Relaxed structures: Co(0001) on WO3(010) (monoclinic tungsten trioxide structure)

The metal film is strained to fit the substrate, and the learned potential PET-MAD placed it. DFT then relaxed the substrate's upper half and the film's two nearest planes, with the rest of the film rigid.

The substrate's slab alone (96 O and 32 W atoms), relaxed in r2SCAN+rVV10:
128
Lattice="-4.9554 5.3286 0 -10.8923 -10.6573 0 0 0 33.8442" pbc="T T F"
O -13.332 -5.062 5.506
O -10.078 -2.541 5.5
O -7.886 0.267 5.506
O -4.631 2.788 5.5
O -11.839 -6.628 7.172
O -6.818 -6.534 7.168
W -13.053 -5.098 7.167
W -10.271 -2.454 7.171
O -6.393 -1.299 7.172
O -1.372 -1.205 7.168
W -7.607 0.231 7.167
W -4.825 2.874 7.171
O -11.715 -3.875 7.33
O -6.269 1.454 7.33
O -12.058 -9.302 7.449
O -6.612 -3.973 7.449
O -14.489 -6.492 7.599
O -9.122 -3.933 7.634
O -9.043 -1.163 7.599
O -3.675 1.396 7.634
O -9.434 -9.123 7.674
O -3.988 -3.794 7.674
W -10.907 -8.024 7.947
W -5.461 -2.696 7.947
O -9.386 -6.577 7.955
W -8.034 -5.403 7.977
O -3.939 -1.248 7.955
W -2.587 -0.074 7.977
O -12.796 -5.304 9.489
O -10.701 -2.441 9.48
O -7.35 0.025 9.489
O -5.255 2.887 9.48
O -11.216 -7.94 9.642
O -7.598 -5.347 9.649
O -5.769 -2.612 9.642
O -2.152 -0.018 9.649
O -9.368 -9.124 11.185
W -13.015 -5.136 11.204
O -9.081 -3.785 11.218
O -3.922 -3.795 11.185
W -10.371 -2.43 11.188
W -7.569 0.192 11.204
O -3.635 1.543 11.218
W -4.925 2.899 11.188
O -9.55 -6.483 11.272
O -14.661 -6.399 11.279
O -4.104 -1.154 11.272
O -9.214 -1.071 11.279
O -11.668 -4.022 11.624
O -6.222 1.307 11.624
W -8.206 -5.394 11.748
W -2.759 -0.066 11.748
O -11.989 -9.434 11.836
W -10.837 -8.072 11.793
O -12.137 -6.699 11.801
O -6.543 -4.106 11.836
W -5.391 -2.744 11.793
O -11.85 -1.425 11.801
O -6.691 -1.37 11.801
O -6.404 3.903 11.801
O -10.335 -7.936 13.429
O -8.443 -5.219 13.435
O -4.888 -2.607 13.429
O -2.996 0.11 13.435
O -13.643 -5.219 13.567
O -10.089 -2.607 13.574
O -8.197 0.11 13.567
O -4.643 2.721 13.574
O -12.095 -6.754 15.2
O -6.937 -6.699 15.201
O -11.743 -4.106 15.168
W -10.592 -2.744 15.21
O -6.649 -1.425 15.2
O -1.491 -1.371 15.201
O -6.297 1.222 15.168
W -5.146 2.585 15.21
W -13.407 -5.395 15.254
W -7.961 -0.066 15.254
O -11.914 -9.351 15.377
O -6.468 -4.022 15.377
O -14.751 -6.483 15.731
O -9.46 -6.4 15.726
O -9.305 -1.154 15.731
O -4.014 -1.071 15.726
O -9.326 -9.114 15.785
W -10.617 -7.759 15.814
W -7.814 -5.136 15.799
O -9.123 -3.795 15.818
O -3.88 -3.786 15.785
W -5.171 -2.43 15.814
W -2.367 0.192 15.799
O -3.677 1.533 15.818
O -12.799 -5.348 17.354
O -10.972 -2.613 17.361
O -7.353 -0.02 17.354
O -5.526 2.716 17.361
O -10.95 -7.772 17.522
O -7.593 -5.303 17.512
O -5.504 -2.443 17.522
O -2.147 0.025 17.512
O -14.585 -6.581 19.048
W -13.236 -5.405 19.026
O -9.139 -1.252 19.048
W -7.789 -0.076 19.026
W -10.663 -2.698 19.055
W -5.216 2.631 19.055
O -9.191 -3.799 19.326
O -3.745 1.53 19.326
O -9.288 -6.496 19.398
O -14.326 -3.937 19.367
O -3.841 -1.168 19.398
O -8.88 1.392 19.367
O -11.816 -3.973 19.555
O -6.37 1.356 19.555
O -11.963 -9.204 19.678
O -6.517 -3.875 19.678
W -10.518 -7.784 19.832
O -12.018 -6.533 19.836
W -7.854 -5.1 19.835
W -5.072 -2.455 19.832
O -11.593 -1.299 19.831
O -6.572 -1.205 19.836
W -2.408 0.228 19.835
O -6.147 4.029 19.831
O -10.318 -7.869 21.502
O -8.141 -5.068 21.495
O -4.871 -2.541 21.502
O -2.695 0.261 21.495

The strained film alone (84 Co atoms), relaxed in r2SCAN+rVV10:
84
Lattice="-4.9554 5.3286 0 -10.8923 -10.6573 0 0 0 33.8442" pbc="T T F"
Co -11.922 -8.537 23.784
Co -9.423 -8.029 23.784
Co -13.574 -6.76 23.784
Co -11.074 -6.253 23.784
Co -8.574 -5.745 23.784
Co -6.074 -5.238 23.784
Co -15.226 -4.984 23.784
Co -12.726 -4.477 23.784
Co -10.226 -3.969 23.784
Co -7.726 -3.462 23.784
Co -5.226 -2.954 23.784
Co -2.726 -2.447 23.784
Co -11.878 -2.193 23.784
Co -9.378 -1.686 23.784
Co -6.878 -1.178 23.784
Co -4.378 -0.671 23.784
Co -1.878 -0.163 23.784
Co -8.53 0.598 23.784
Co -6.03 1.106 23.784
Co -3.53 1.613 23.784
Co -5.182 3.389 23.784
Co -10.549 -8.887 25.707
Co -12.201 -7.111 25.707
Co -9.701 -6.603 25.707
Co -7.201 -6.096 25.707
Co -13.853 -5.335 25.707
Co -11.353 -4.827 25.707
Co -8.853 -4.32 25.707
Co -6.353 -3.812 25.707
Co -3.853 -3.305 25.707
Co -13.005 -3.051 25.707
Co -10.505 -2.543 25.707
Co -8.005 -2.036 25.707
Co -5.505 -1.528 25.707
Co -3.005 -1.021 25.707
Co -9.657 -0.26 25.707
Co -7.157 0.248 25.707
Co -4.657 0.755 25.707
Co -2.157 1.263 25.707
Co -6.309 2.531 25.707
Co -3.809 3.039 25.707
Co -5.461 4.815 25.707
Co -11.929 -8.538 27.742
Co -9.429 -8.031 27.742
Co -13.581 -6.762 27.742
Co -11.081 -6.255 27.742
Co -8.581 -5.747 27.742
Co -6.081 -5.24 27.742
Co -15.233 -4.986 27.742
Co -12.733 -4.478 27.742
Co -10.233 -3.971 27.742
Co -7.733 -3.463 27.742
Co -5.233 -2.956 27.742
Co -2.733 -2.448 27.742
Co -11.885 -2.195 27.742
Co -9.385 -1.687 27.742
Co -6.885 -1.18 27.742
Co -4.385 -0.672 27.742
Co -1.885 -0.165 27.742
Co -8.537 0.597 27.742
Co -6.037 1.104 27.742
Co -3.537 1.612 27.742
Co -5.189 3.388 27.742
Co -10.545 -8.961 29.746
Co -12.197 -7.185 29.746
Co -9.697 -6.677 29.746
Co -7.197 -6.17 29.746
Co -13.849 -5.409 29.746
Co -11.349 -4.901 29.746
Co -8.849 -4.394 29.746
Co -6.349 -3.886 29.746
Co -3.849 -3.379 29.746
Co -13.001 -3.125 29.746
Co -10.501 -2.618 29.746
Co -8.001 -2.11 29.746
Co -5.501 -1.603 29.746
Co -3.001 -1.095 29.746
Co -9.653 -0.334 29.746
Co -7.153 0.174 29.746
Co -4.653 0.681 29.746
Co -2.153 1.189 29.746
Co -6.305 2.457 29.746
Co -3.805 2.965 29.746
Co -5.457 4.741 29.746
